Relaxed structures: amorphous SiO2/HfO2 with an oxide layer of 75% Th and 25% Li

Each slab has the added oxide between SiO2 below and HfO2 above. Learned potentials melted, quenched and relaxed it. DFT then relaxed only its middle, for up to 12 steps.

A slab (Hf24Li2O109Si24Th6), relaxed in r2SCAN:
165
Lattice="10.5 0 0 0 10.5 0 0 0 29" pbc="T T F"
O 6.786 10.088 5.352
O 4.285 0.281 5.545
O 1.712 0.873 5.481
O 9.535 0.22 5.557
O 4.627 8.132 5.611
O 7.779 2.079 5.911
O 3.583 2.873 5.904
O 4.343 5.45 5.859
O 2.183 6.984 5.927
Si 5.308 9.598 5.963
Si 8.001 0.454 6.09
Si 3.167 1.306 6.113
O 9.868 6.897 6.236
Si 0.483 0.132 6.292
Si 3.774 6.914 6.323
O 8.024 4.979 6.503
O 0.832 9.074 6.565
Si 4.42 4.039 6.687
Si 0.841 7.464 6.715
Si 7.532 3.424 6.835
O 5.934 3.531 6.894
Si 8.569 6.41 7.126
O 7.524 7.674 7.368
O 5.565 9.463 7.56
O 7.997 10.326 7.619
O 0.487 0.898 7.739
O 3.092 1.121 7.718
O 3.866 6.94 7.967
Si 7.041 9.083 8.121
O 8.294 2.97 8.187
O 3.903 4.361 8.201
O 1.005 6.893 8.239
O 9.058 6.115 8.636
Si 1.804 0.98 8.684
Si 3.947 5.738 9.074
O 1.88 9.901 9.249
Si 10.306 6.789 9.394
O 6.943 8.945 9.697
Si 8.32 2.606 9.755
O 5.412 5.929 9.788
O 9.374 1.392 10.04
O 1.866 1.876 10.039
O 4.283 9.379 10.114
O 9.706 8.082 10.219
O 2.922 5.544 10.279
O 6.88 2.077 10.377
Si 2.732 9.483 10.534
O 8.835 3.915 10.57
O 0.492 5.957 10.596
Si 5.74 9.158 10.762
O 2.283 8.048 11.215
Si 5.814 6.198 11.347
Si 9.717 0.986 11.576
O 5.637 7.794 11.637
O 2.548 0.121 11.708
Si 3.225 4.836 11.727
O 7.314 5.777 11.677
Si 1.334 6.79 11.703
O 6.109 10.404 11.693
Si 2.043 1.796 11.778
O 2.976 3.273 11.755
Si 9.57 8.516 11.816
O 10.313 9.991 11.827
Si 6.792 1.483 11.928
Si 8.336 4.529 12
O 0.378 1.997 12.12
O 4.709 5.31 12.213
O 8.301 0.968 12.36
O 7.397 3.338 12.58
O 2.159 5.728 12.638
O 0.23 7.573 12.608
O 8.264 8.439 12.692
O 9.439 4.951 13.083
O 5.885 1.669 13.261
O 2.218 1.663 13.556
Th 6.424 9.296 14.226
Th 1.861 9.534 14.18
O 5.267 7.539 14.314
O 4.081 10.209 14.425
Hf 7.302 2.888 14.577
O 9.078 2.017 14.752
Th 4.109 2.001 14.93
Th 0.499 2.887 14.894
O 5.376 3.895 14.928
Th 9.4 6.519 14.917
O 0.153 8.428 15.085
Th 4.255 5.856 15.36
O 7.846 8.063 15.441
O 2.621 3.933 15.511
O 7.862 4.587 15.485
O 2.797 7.963 15.504
O 1.162 0.555 15.678
O 6.401 1.416 15.718
O 0.27 5.001 15.839
Li 4.166 9.204 15.977
Li 9.93 9.738 16.138
O 5.906 9.4 16.517
O 5.946 6.213 16.959
O 3.383 1.923 17.135
O 3.041 6.082 17.232
O 0.715 2.678 17.273
O 8.488 6.314 17.328
O 8.289 2.7 17.428
Hf 7.175 4.613 17.402
Hf 7.045 7.981 17.444
O 3.157 9.742 17.401
O 8.307 9.975 17.375
Hf 1.602 4.671 17.526
Hf 2.113 7.912 17.54
Hf 6.993 1.074 17.601
Hf 1.708 0.788 17.704
O 5.753 3.294 17.916
O 0.57 9.386 17.851
O 0.655 6.608 17.984
O 5.472 0.809 18.836
Hf 4.161 2.57 18.899
Hf 9.654 2.716 18.914
Hf 9.525 6.145 19.026
O 5.829 8.314 18.973
Hf 4.378 9.584 19.048
Hf 9.487 9.88 19.014
O 0.226 1.03 19.136
O 2.84 4.054 19.097
O 0.163 4.437 19.062
O 8.109 4.581 19.314
O 8.53 8.02 19.283
O 8.198 1.033 19.421
O 2.859 8.143 19.385
O 2.906 0.935 19.453
O 4.1 2.742 21.074
O 9.351 2.738 21.07
O 4.1 6.24 21.072
O 9.349 6.237 21.07
O 4.1 9.739 21.073
O 9.349 9.736 21.071
O 1.571 2.738 21.269
O 6.822 2.737 21.267
O 1.572 6.239 21.267
O 6.821 6.237 21.266
O 1.572 9.739 21.268
O 6.821 9.738 21.266
Hf 2.684 0.989 21.557
Hf 7.934 0.987 21.552
Hf 2.685 4.49 21.556
Hf 7.935 4.487 21.553
Hf 2.686 7.989 21.555
Hf 7.934 7.988 21.553
Hf 0.097 2.737 22.656
Hf 5.349 2.737 22.658
Hf 0.097 6.237 22.656
Hf 5.348 6.237 22.656
Hf 0.098 9.736 22.657
Hf 5.348 9.737 22.657
O 4.051 0.991 23.031
O 9.3 0.99 23.028
O 4.051 4.494 23.032
O 9.301 4.489 23.029
O 4.051 7.99 23.032
O 9.3 7.988 23.028
O 1.243 0.987 23.08
O 6.493 0.987 23.079
O 1.241 4.488 23.078
O 6.493 4.486 23.078
O 1.243 7.988 23.08
O 6.494 7.987 23.076

A slab (Hf24Li2O109Si24Th6), relaxed in r2SCAN:
165
Lattice="10.5 0 0 0 10.5 0 0 0 29" pbc="T T F"
O 10.209 9.089 5.428
O 7.659 10.104 5.419
O 9.969 1.146 5.516
O 5.818 1.536 5.533
O 5.078 9.391 5.493
O 4.571 6.675 5.609
O 2.568 8.235 5.629
O 1.618 2.688 5.779
Si 9.177 10.267 5.949
Si 6.171 0 5.995
O 4.926 4.071 5.98
O 2.42 5.132 6.02
Si 4.148 8.184 6.083
Si 1.2 8.951 6.143
O 7.561 3.459 6.168
O 1.77 10.483 6.154
Si 0.911 1.338 6.285
Si 6.017 2.934 6.373
Si 4.015 5.354 6.398
Si 1.333 4.062 6.613
O 10.188 4.301 6.62
Si 8.727 3.839 7.257
O 0.701 8.116 7.447
O 6.209 0.022 7.624
O 9.097 10.41 7.589
O 4.386 8.223 7.705
O 0.667 1.459 7.885
O 5.759 2.565 7.943
O 4.184 5.686 8.006
O 1.819 3.884 8.135
O 8.077 5.046 8.118
O 8.884 2.545 8.231
Si 9.695 1.157 8.475
Si 5.887 1.155 8.734
Si 4.749 7.035 8.766
O 6.361 6.863 8.976
Si 0.97 7.788 8.981
O 0.919 6.153 9.144
O 4.544 0.403 9.391
Si 7.291 5.593 9.415
Si 1.516 4.688 9.524
O 10.169 8.344 9.798
O 2.173 8.413 9.77
O 9.928 0.656 9.972
O 6.941 1.251 9.972
O 4.551 7.986 10.132
O 6.38 4.487 10.203
O 2.886 4.918 10.376
Si 4.475 9.633 10.43
O 0.474 3.9 10.514
O 8.261 6.268 10.511
O 8.1 9.505 10.57
Si 9.697 9.671 10.586
Li 7.002 8.043 11.011
Si 7.167 0.207 11.237
O 5.847 9.752 11.302
O 3.299 10.006 11.512
Si 6.184 4.115 11.793
Si 3.163 5.023 11.991
O 10.407 9.631 12.026
Si 8.474 6.108 12.14
Th 1.696 8.107 12.103
Si 0.304 4.079 12.157
O 6.431 2.656 12.337
O 4.637 4.411 12.259
O 9.973 5.5 12.314
O 3.156 6.534 12.486
O 7.891 0.513 12.627
O 7.321 5.023 12.588
O 1.866 4.276 12.679
O 8.189 7.55 12.751
Si 3.438 0.242 13.032
O 10.139 2.955 13.079
O 2.895 1.718 13.206
O 4.893 10.46 13.6
Li 4.539 2.661 13.718
O 2.427 9.624 13.723
O 0.482 7.658 13.863
Th 9.204 9.274 14.123
Th 7.9 2.509 14.217
O 5.87 2.192 15.114
Th 1.557 2.814 15.096
O 3.494 3.808 15.14
O 0.444 10.379 15.15
O 0.56 4.821 15.24
Si 1.93 9.775 15.347
O 7.959 0.382 15.396
O 7.419 4.343 15.52
Th 5.626 10.409 15.714
O 2.934 0.485 15.812
Hf 0.558 6.705 15.764
O 9.261 7.861 15.79
O 2.201 8.244 15.841
O 9.337 2.55 16.288
Th 5.187 4.188 16.51
Hf 8.657 4.358 17.18
O 6.683 8.676 17.172
O 9.777 6.098 17.325
O 1.676 2.339 17.361
O 4.476 6.257 17.438
O 1.743 6.357 17.419
O 4.269 9.607 17.477
O 6.385 0.737 17.575
Hf 8.429 1.095 17.571
O 4.392 2.387 17.594
O 7.289 5.847 17.837
Hf 8.419 7.744 17.763
O 9.128 9.701 17.833
Hf 3.115 7.843 17.915
O 1.679 9.642 17.858
Hf 3.08 0.798 18.002
O 7.454 2.982 18.075
O 9.91 4.194 18.884
O 9.916 1.216 18.97
Hf 5.893 9.572 19.016
Hf 5.81 2.243 19.149
Hf 0.787 2.75 19.147
O 5.451 4.292 19.123
Hf 0.634 6.046 19.088
Hf 5.747 6.285 19.094
O 9.957 7.799 19.218
Hf 0.228 9.755 19.172
O 4.616 7.967 19.365
O 4.55 0.656 19.487
O 1.88 0.939 19.644
O 1.904 4.402 19.631
O 2.018 7.631 19.606
O 7.209 7.874 19.576
O 7.29 0.743 19.672
O 0.801 2.575 21.246
O 6.051 2.577 21.25
O 0.806 6.078 21.248
O 6.054 6.075 21.249
O 0.804 9.579 21.249
O 6.054 9.578 21.25
O 3.329 2.577 21.448
O 8.58 2.575 21.445
O 3.333 6.075 21.447
O 8.582 6.076 21.443
O 3.332 9.577 21.446
O 8.581 9.576 21.453
Hf 2.219 0.825 21.731
Hf 7.469 0.826 21.735
Hf 2.219 4.326 21.733
Hf 7.468 4.326 21.732
Hf 2.221 7.826 21.732
Hf 7.47 7.825 21.734
Hf 4.804 2.576 22.837
Hf 10.056 2.575 22.833
Hf 4.807 6.074 22.836
Hf 10.055 6.075 22.834
Hf 4.806 9.576 22.835
Hf 10.058 9.575 22.837
O 0.854 0.827 23.206
O 6.102 0.827 23.208
O 0.851 4.325 23.203
O 6.102 4.325 23.206
O 0.853 7.827 23.205
O 6.103 7.824 23.206
O 3.661 0.826 23.259
O 8.912 0.828 23.261
O 3.66 4.326 23.261
O 8.91 4.326 23.256
O 3.662 7.827 23.258
O 8.912 7.823 23.26

A slab (Hf24Li2O109Si24Th6), relaxed in r2SCAN:
165
Lattice="10.5 0 0 0 10.5 0 0 0 30" pbc="T T F"
O 7.376 3.233 5.448
O 6.539 0.26 5.856
Si 7.037 1.801 6.234
O 9.09 5.178 6.349
O 6.461 5.6 6.402
Si 7.638 4.477 6.489
O 8.537 1.467 6.761
O 10.352 9.984 6.818
O 4.227 7.091 6.862
O 6.605 8.215 6.921
O 0.634 2.072 7.042
O 5.668 2.308 6.973
O 10.481 7.232 7.077
Si 6.073 9.755 7.073
Si 5.798 6.813 7.231
O 4.453 9.65 7.21
Si 9.944 0.983 7.348
O 2.06 8.692 7.343
O 3.15 3.108 7.439
O 0.946 4.693 7.45
Si 10.15 5.696 7.474
Si 0.469 8.68 7.594
Si 3.575 8.362 7.68
Si 1.544 3.213 7.779
O 7.687 3.846 7.987
Si 4.573 2.698 8.099
O 6.627 10.364 8.489
O 5.784 6.479 8.839
O 9.738 0.863 8.948
O 5.279 3.87 9.014
O 9.519 5.755 8.967
O 4.537 1.378 9.055
O 0.088 8.867 9.176
O 3.736 7.984 9.269
O 1.504 2.949 9.367
Si 6.876 3.673 9.372
Si 5.978 0.838 9.62
O 6.966 2.109 9.837
Si 4.699 6.836 9.969
Si 0.033 10.347 9.963
O 1.547 0.545 10.257
O 3.909 5.503 10.336
Si 8.716 5.779 10.382
Li 3 9.764 10.422
O 7.65 4.521 10.487
O 7.838 7.08 10.634
Si 1.572 2.196 10.77
O 5.544 0.103 11.001
O 1.554 5.374 11.151
O 5.385 7.518 11.251
O 9.822 10.045 11.326
O 2.861 3.061 11.447
Si 3.016 4.739 11.457
O 0.303 2.329 11.674
O 9.615 5.562 11.705
Si 6.914 7.638 11.883
O 7.576 9.059 12.07
O 3.379 9.587 12.152
Si 0.592 5.689 12.423
Si 8.693 10.134 12.506
Si 4.823 10.274 12.481
O 8.065 1.087 12.594
O 3.512 5.211 12.907
Th 9.105 3.045 13.022
O 0.955 7.136 13.049
O 6.818 6.701 13.187
O 4.759 1.127 13.394
O 5.418 9.098 13.424
O 0.625 4.502 13.503
Th 3.603 7.782 13.778
O 9.434 9.647 13.857
O 7.917 4.54 14.125
Si 7.541 6.037 14.509
Th 2.618 3.544 14.567
Hf 0.17 8.244 14.625
O 9.59 2.127 14.813
O 2.019 9.012 14.773
O 8.848 6.961 14.883
Si 4.959 1.252 15.046
O 1.994 1.577 15.004
O 4.603 2.791 15.373
O 6.418 0.664 15.509
O 3.085 5.765 15.594
O 4.58 7.957 15.747
O 6.54 5.922 15.806
O 4.038 0.153 15.88
O 0.666 6.84 16.114
Th 8.788 0.67 16.208
Hf 1.851 0.115 16.348
O 10.495 9.471 16.31
O 1.489 4.166 16.516
O 7.631 9.028 16.543
Hf 5.671 9.482 16.697
Si 1.73 5.811 16.83
Hf 4.789 6.239 16.882
Li 7.373 4.186 17.049
O 0.548 1.577 17.322
Th 8.988 7.386 17.278
O 7.99 2.402 17.413
O 2.873 6.409 17.909
O 5.67 7.689 17.992
O 8.35 5.471 18.094
O 2.429 10.305 18.212
O 5.692 0.063 18.321
Hf 0.786 3.292 18.258
O 0.668 5.528 18.289
O 8.794 0.085 18.645
O 5.233 5.199 18.595
Hf 8.144 1.973 19.291
O 2.456 3.468 19.254
O 9.595 3.399 19.532
O 9.215 7.597 19.495
O 6.431 2.819 19.742
Hf 1.944 6.304 19.817
O 1.463 8.125 19.823
Hf 5.571 7.042 19.916
Hf 8.976 5.427 19.994
Hf 2.128 9.929 20.11
Th 4.53 3.614 20.174
O 4.214 8.577 20.16
Hf 5.495 10.128 20.209
O 6.903 8.57 20.27
Hf 8.872 9.461 20.288
O 0.242 0.095 20.641
O 7.403 0.535 20.747
O 3.793 0.74 20.712
O 3.826 5.877 20.687
O 7.152 5.86 20.719
O 0.281 5.772 20.799
O 2.01 4.514 22.382
O 5.504 4.515 22.381
O 9.007 4.52 22.376
O 2.004 9.766 22.379
O 5.513 9.767 22.377
O 9.003 9.768 22.379
O 2.006 1.79 22.579
O 5.509 1.791 22.572
O 9.007 1.796 22.563
O 2.009 7.04 22.574
O 5.507 7.042 22.57
O 9.006 7.043 22.572
Hf 0.254 0.678 22.863
Hf 3.756 0.678 22.862
Hf 7.259 0.675 22.861
Hf 0.256 5.929 22.862
Hf 3.757 5.926 22.866
Hf 7.256 5.927 22.861
Hf 2.006 3.264 23.966
Hf 5.508 3.26 23.963
Hf 9.007 3.262 23.958
Hf 2.007 8.512 23.962
Hf 5.508 8.512 23.961
Hf 9.006 8.512 23.963
O 0.255 4.555 24.333
O 3.756 4.553 24.34
O 7.255 4.553 24.332
O 0.251 9.805 24.334
O 3.757 9.805 24.331
O 7.256 9.804 24.337
O 0.252 2.114 24.389
O 3.758 2.113 24.389
O 7.261 2.111 24.386
O 0.256 7.364 24.388
O 3.758 7.364 24.39
O 7.255 7.361 24.389

A slab (Hf24Li2O109Si24Th6), relaxed in r2SCAN:
165
Lattice="10.5 0 0 0 10.5 0 0 0 29" pbc="T T F"
O 6.931 1.698 5.259
O 6.355 4.455 5.489
O 7.755 9.486 5.483
O 8.863 3.273 5.608
O 6.727 7.056 5.758
O 9.401 7.14 5.846
Si 7.271 3.165 5.903
Si 6.895 0.259 6.061
O 0.881 2.665 6.096
Si 8.002 7.991 6.145
O 5.298 10.439 6.063
O 4.234 6.1 6.173
Si 5.842 5.8 6.304
O 1.516 6.285 6.312
O 3.029 1.208 6.681
Si 10.006 3.238 6.745
O 3.01 3.944 6.704
Si 2.876 5.554 6.897
Si 10.464 6.344 6.852
Si 2.219 2.569 7.015
O 10.113 4.796 7.191
Si 4.367 0.51 7.267
O 7.133 3.147 7.516
O 7.339 0.576 7.62
O 8.03 8.326 7.73
O 6.109 5.636 7.891
O 9.803 2.257 8.064
O 5.075 1.674 8.169
O 4.183 9.731 8.229
O 10.271 7.116 8.276
Si 6.678 1.872 8.386
O 2.779 5.827 8.497
O 1.797 2.549 8.595
Si 8.895 7.682 8.935
Si 0.394 1.962 9.238
Si 6.293 6.36 9.343
O 5.512 7.797 9.304
O 7.932 6.544 9.602
O 0.369 0.42 9.712
Si 4.853 9.263 9.683
O 7.191 2.072 9.903
O 9.26 8.78 10.039
O 5.673 0.114 10.145
Si 2.531 5.57 10.075
Li 9.809 4.856 10.173
O 10.495 2.937 10.441
O 5.855 5.241 10.434
O 3.41 4.284 10.584
O 1.024 5.511 10.597
O 1.286 8.596 10.56
Si 0.034 9.619 10.662
O 3.183 6.783 10.945
O 3.754 9.254 10.873
Si 6.157 1.419 10.975
Si 4.86 4.298 11.303
O 5.266 2.703 11.435
Si 2.623 8.24 11.395
O 6.427 8.508 11.64
Si 10.157 3.092 12.041
O 9.491 4.568 12.084
Li 8.255 7.921 12.17
O 10.149 9.862 12.175
O 6.7 0.764 12.366
O 9.323 1.871 12.552
Si 6.456 9.633 12.727
O 4.874 4.909 12.81
O 1.045 3.322 12.88
Th 0.759 5.753 12.954
O 2.286 8.107 12.972
O 9.522 7.076 13.405
O 7.734 9.24 13.686
O 5.264 9.844 13.837
O 1.923 0.688 13.86
Th 9.444 0.302 14.084
O 2.56 5.059 14.178
Si 4.145 4.775 14.257
O 4.19 3.174 14.641
Th 5.864 1.672 14.927
O 8.04 2.217 14.879
Th 1.803 2.616 14.981
Si 9.62 7.39 15.014
Th 2.335 9.424 15.015
O 10.351 8.854 15.149
O 10.236 3.479 15.321
O 4.797 5.596 15.467
Th 6.153 8.497 15.534
O 0.228 6.313 15.557
O 8.092 7.177 15.655
O 3.995 0.604 15.833
O 7.253 0.072 15.854
O 0.512 0.864 15.898
O 4.005 8.054 15.884
Si 8.753 3.272 15.956
O 7.485 4.31 16.095
O 2.335 4.811 17.193
Hf 3.914 6.238 17.193
O 8.913 2.283 17.351
O 5.827 1.934 17.452
O 2.308 2.065 17.545
O 9.457 4.734 17.521
Hf 7.81 5.971 17.544
O 5.939 7.023 17.49
O 2.174 7.337 17.459
O 2.288 9.958 17.534
O 5.729 9.758 17.588
Hf 0.609 5.956 17.672
O 9.42 7.273 17.722
O 9.296 10.114 17.723
Hf 7.508 0.515 17.874
Hf 0.575 0.58 17.875
Hf 4.026 0.562 17.87
O 4.424 4.455 18.481
Hf 2.553 3.542 18.843
O 7.438 4.398 18.935
Hf 5.871 3.2 19.103
Hf 9.345 3.391 19.088
O 0.719 4.322 19.116
Hf 5.783 8.356 19.127
Hf 2.3 8.483 19.12
Hf 9.302 8.587 19.195
O 4.03 7.057 19.334
O 0.594 9.547 19.325
O 7.48 9.538 19.305
O 4.04 9.567 19.328
O 0.274 1.841 19.409
O 7.558 1.866 19.489
O 4.069 1.995 19.452
O 0.647 7.028 19.505
O 7.55 7.067 19.479
O 2.301 0.103 21.091
O 5.804 0.104 21.09
O 9.3 0.098 21.088
O 9.305 5.347 21.086
O 2.296 5.352 21.088
O 5.802 5.354 21.085
O 2.302 2.628 21.279
O 5.801 2.63 21.276
O 9.301 2.623 21.282
O 2.302 7.878 21.28
O 5.801 7.88 21.277
O 9.303 7.875 21.279
Hf 0.552 1.51 21.571
Hf 4.051 1.513 21.571
Hf 7.55 1.51 21.572
Hf 0.551 6.758 21.572
Hf 4.05 6.764 21.569
Hf 7.551 6.762 21.567
Hf 2.301 4.096 22.67
Hf 5.802 4.097 22.667
Hf 9.302 4.095 22.671
Hf 2.302 9.345 22.672
Hf 5.802 9.346 22.671
Hf 9.302 9.344 22.671
O 0.549 0.135 23.043
O 4.052 0.138 23.042
O 7.552 0.137 23.046
O 0.549 5.386 23.047
O 4.05 5.388 23.038
O 7.551 5.389 23.038
O 0.553 2.945 23.097
O 4.052 2.947 23.097
O 7.548 2.948 23.097
O 0.552 8.194 23.099
O 4.053 8.196 23.098
O 7.55 8.196 23.094

A slab (Hf24Li2O109Si24Th6), relaxed in r2SCAN:
165
Lattice="10.5 0 0 0 10.5 0 0 0 29" pbc="T T F"
O 0.493 5.216 5.149
O 2.573 7.153 5.336
O 10.473 7.84 5.591
O 10.097 2.412 5.752
Si 1.056 6.641 5.774
O 5.292 7.533 5.856
O 3.752 9.564 5.888
O 7.954 8.522 6.002
Si 0.107 3.94 6.141
O 7.368 5.939 6.216
Si 3.743 7.962 6.189
O 5.491 1.182 6.355
Si 6.806 7.455 6.472
Si 9.496 8.738 6.544
O 10.063 10.273 6.479
O 2.925 1.389 6.627
Si 4.159 0.345 6.781
O 1.523 3.655 6.845
O 8.011 1.134 6.888
Si 9.605 1.288 6.86
O 6.892 3.44 7.009
O 9.396 4.462 7.078
Si 7.82 4.749 7.242
Si 6.64 1.864 7.286
O 1.114 6.364 7.366
Si 2.595 2.684 7.518
O 3.906 3.559 7.837
O 3.295 7.754 7.753
O 6.683 7.696 8.084
O 9.544 8.254 8.105
O 5.128 5.672 8.305
O 4.412 10.347 8.317
O 10.08 1.79 8.354
Si 2.109 6.927 8.498
O 7.615 5.301 8.76
O 6.284 1.548 8.851
O 2.072 2.208 8.954
Si 4.027 4.717 8.958
Si 6.416 6.373 8.968
O 2.696 5.619 9.279
O 1.319 7.943 9.5
Si 5.235 0.523 9.568
Si 0.598 2.01 9.573
Si 10.162 7.985 9.582
O 4.503 3.995 10.293
O 4.125 1.364 10.44
O 0.169 3.286 10.44
O 9.736 6.668 10.376
O 6.058 9.966 10.442
O 6.193 6.836 10.492
O 0.73 0.743 10.565
O 9.732 9.193 10.582
Si 3.936 2.787 11.218
Li 2.605 8.656 11.24
O 3.735 7.31 11.528
Si 0.003 10.251 11.595
O 2.477 3.375 11.683
Si 0.839 3.58 11.909
Li 2.836 5.627 11.863
Si 9.674 6.065 11.927
Si 5.203 6.786 11.853
O 8.447 5.063 11.963
O 0.628 5.218 12.142
Th 7.327 9.311 12.157
O 1.233 9.543 12.442
O 9.249 0.224 12.475
O 4.848 2.628 12.501
O 5.162 5.335 12.517
O 6.167 7.632 12.907
O 0.323 2.576 13.01
O 9.42 7.279 13.024
O 6.077 0.27 13.108
Si 5.846 1.812 13.445
O 7.232 2.582 13.523
Th 7.093 5.037 13.753
Si 1.622 9.637 14.099
O 2.943 0.079 14.156
Th 9.337 1.714 14.522
O 9.018 3.999 14.537
O 1.775 8.2 14.796
O 0.297 10.256 14.804
O 4.976 1.826 14.853
O 8.044 9.53 15.051
O 5.744 4.394 15.286
Si 3.886 0.658 15.351
Th 9.695 8.069 15.366
O 0.419 6.161 15.626
O 8.162 6.261 15.908
O 4.786 10.033 16.016
O 0.302 2.777 16.061
O 3.024 4.53 16.146
O 3.016 1.73 16.226
Hf 9.887 4.578 16.153
O 7.907 1.772 16.387
Hf 4.57 3.361 16.418
Th 2.345 6.575 16.753
Th 6.829 9.944 16.986
O 5.561 1.589 17.642
Hf 1.677 2.59 17.634
O 5.894 7.757 17.622
O 3.265 8.511 17.575
O 8.575 4.335 17.678
O 0.677 8.06 17.715
O 8.519 8.217 17.723
O 0.493 0.826 17.829
O 5.985 4.438 17.849
O 0.775 4.578 17.837
Hf 7.304 6.338 17.769
Hf 7.339 2.641 18.122
O 3.531 3.375 18.41
Hf 1.903 9.739 18.433
O 8.034 0.611 18.669
O 2.798 1.046 18.652
O 3.489 6.199 18.828
Hf 4.513 8.006 19.226
O 8.603 6.208 19.329
Hf 9.898 7.803 19.288
Hf 4.611 1.044 19.383
Hf 9.795 1.096 19.414
Hf 9.922 4.521 19.377
Hf 4.678 4.659 19.408
O 5.687 9.822 19.51
O 8.684 2.842 19.637
O 0.698 2.741 19.721
O 5.874 6.324 19.841
O 0.279 9.687 19.834
O 5.799 2.731 19.893
O 0.561 6.266 19.887
O 3.117 9.399 19.921
O 4.667 0.993 21.497
O 9.918 0.991 21.493
O 4.667 4.497 21.499
O 9.919 4.492 21.489
O 4.667 7.993 21.5
O 9.916 7.991 21.49
O 1.947 0.99 21.697
O 7.197 0.989 21.683
O 1.948 4.489 21.693
O 7.197 4.49 21.685
O 1.947 7.992 21.695
O 7.194 7.988 21.691
Hf 0.835 2.739 21.979
Hf 6.082 2.739 21.975
Hf 0.835 6.24 21.975
Hf 6.08 6.237 21.982
Hf 0.834 9.739 21.978
Hf 6.082 9.74 21.977
Hf 3.421 0.99 23.085
Hf 8.668 0.988 23.075
Hf 3.42 4.489 23.086
Hf 8.67 4.487 23.074
Hf 3.42 7.99 23.087
Hf 8.671 7.986 23.076
O 9.966 2.742 23.449
O 9.966 6.237 23.446
O 9.966 9.736 23.449
O 2.275 2.74 23.51
O 4.717 2.743 23.451
O 7.524 2.737 23.498
O 2.274 6.24 23.506
O 4.717 6.24 23.461
O 7.525 6.236 23.504
O 2.276 9.74 23.509
O 4.719 9.742 23.456
O 7.525 9.741 23.499

A slab (Hf24Li2O109Si24Th6), relaxed in r2SCAN:
165
Lattice="10.5 0 0 0 10.5 0 0 0 29" pbc="T T F"
O 1.267 0.123 5.149
O 6.557 0.323 5.344
O 2.345 2.781 5.322
O 0.49 7.967 5.254
O 9.202 10.196 5.39
O 3.813 0.568 5.462
O 9.549 5.747 5.642
Si 0.176 9.542 5.722
Si 2.338 1.19 5.779
O 1.743 5.409 5.807
O 5.148 8.707 5.75
O 7.135 4.186 5.968
O 4.388 4.452 6.035
Si 0.481 6.482 6.04
Si 5.132 10.328 6.007
O 7.004 6.656 6.063
Si 2.765 4.144 6.177
Si 8.097 5.47 6.343
Si 7.849 10.387 6.275
Si 6.256 7.944 6.682
Si 5.749 4.013 6.858
O 7.51 8.94 6.946
O 0.181 9.492 7.336
O 1.971 1.234 7.363
O 5.652 2.505 7.412
O 7.8 0.941 7.536
O 5.297 0.058 7.632
O 0.517 6.892 7.614
O 2.685 3.723 7.747
O 8.501 5.274 7.919
O 5.387 7.601 8.012
Si 6.307 1.23 8.184
O 5.978 4.854 8.249
Si 0.326 8.301 8.404
Si 2.272 2.344 8.492
O 0.759 2.731 9.003
Si 5.751 6.292 8.987
O 9.395 7.856 9.094
Si 8.695 6.353 9.185
O 1.536 8.422 9.452
O 7.179 6.754 9.645
O 3.154 1.809 9.725
O 6.464 1.426 9.763
O 8.67 2.855 9.991
Si 10.245 2.567 10.237
O 4.729 6.296 10.204
O 9.401 5.502 10.323
O 10.31 0.946 10.57
Si 7.283 2.46 10.781
Si 1.67 7.885 11.016
O 6.338 3.678 11.199
O 1.143 6.353 11.207
Si 3.332 1.327 11.291
O 4.369 0.125 11.39
O 0.335 3.632 11.376
Si 10.444 5.262 11.535
Th 5.322 8.596 11.503
O 3.146 8.056 11.583
O 0.661 8.97 11.732
Si 0.413 0.057 11.776
O 1.863 0.828 12.005
O 7.77 1.627 12.089
O 3.563 2.626 12.224
Th 4.682 4.929 12.167
O 5.571 6.993 12.776
O 7.253 9.618 12.766
O 9.821 0.181 12.967
Si 8.173 0.395 13.043
O 9.78 5.465 12.958
O 2.663 4.965 13.358
Th 1.943 2.38 14.044
O 5.345 4.369 14.185
Li 7.482 8.336 14.227
O 10.279 2.822 14.396
O 9.424 8 14.358
O 5.673 1.709 14.461
O 8.178 0.94 14.645
O 7.775 3.508 14.678
O 1.686 0.454 14.865
Si 6.149 3.219 14.905
Si 2.554 5.574 14.867
Si 8.909 2.375 15.089
Th 9.263 5.876 15.079
O 1.163 6.362 15.129
O 3.735 6.649 15.235
O 7.159 6.614 15.391
Th 0.487 8.897 15.459
O 5.991 9.194 15.483
O 2.632 4.08 15.691
Hf 6.081 0.559 16.053
Hf 5.462 7.257 16.062
O 5.92 3.06 16.514
O 9.671 10.085 16.64
O 9.054 2.438 16.676
O 4.359 0.714 16.944
O 9.883 7.237 16.873
O 5 5.777 17.479
Th 3.925 3.372 17.579
O 4.769 8.444 17.844
O 7.066 0.924 17.957
O 8.497 5.035 17.973
O 7.488 8.444 18.175
O 2.252 8.478 18.24
O 2.349 1.445 18.28
Hf 8.736 10.203 18.328
O 2.595 5.116 18.369
Hf 3.488 10.183 18.434
Hf 8.818 3.156 18.501
Hf 3.737 6.836 18.628
Hf 8.89 6.911 18.573
O 9.796 1.205 19.149
O 0.118 3.542 19.213
O 4.962 2.734 19.346
O 9.85 8.847 19.28
O 0.014 6.475 19.695
Hf 1.136 1.659 19.818
Hf 6.282 8.472 19.823
O 4.947 10.247 19.789
Hf 6.283 1.411 19.885
Hf 1.339 4.968 19.899
Hf 1.084 8.332 19.92
O 5.025 6.924 20.064
O 7.667 2.948 20.153
Li 6.262 5.445 20.188
O 2.076 10.224 20.229
O 7.653 6.898 20.295
O 7.55 10.19 20.32
O 2.33 3.22 20.409
O 2.424 6.776 20.362
O 1.179 1.48 21.988
O 6.425 1.486 21.993
O 1.171 4.984 21.992
O 6.423 4.979 21.978
O 1.172 8.474 21.994
O 6.425 8.475 21.987
O 3.703 1.478 22.187
O 8.952 1.482 22.181
O 3.696 4.979 22.18
O 8.95 4.982 22.191
O 3.7 8.477 22.181
O 8.951 8.483 22.194
Hf 2.587 3.229 22.471
Hf 7.836 3.232 22.472
Hf 2.582 6.729 22.475
Hf 7.838 6.731 22.472
Hf 2.588 10.228 22.473
Hf 7.839 10.232 22.477
Hf 5.171 1.479 23.576
Hf 10.422 1.481 23.57
Hf 5.173 4.979 23.563
Hf 10.421 4.981 23.579
Hf 5.171 8.476 23.569
Hf 10.423 8.48 23.581
O 1.216 3.232 23.944
O 6.465 3.236 23.944
O 6.464 6.725 23.94
O 1.216 10.231 23.944
O 6.465 10.228 23.945
O 4.025 3.23 23.997
O 9.274 3.229 24.001
O 1.215 6.731 23.953
O 4.024 6.729 23.996
O 9.273 6.732 24.006
O 4.025 10.227 24
O 9.276 10.237 24.005
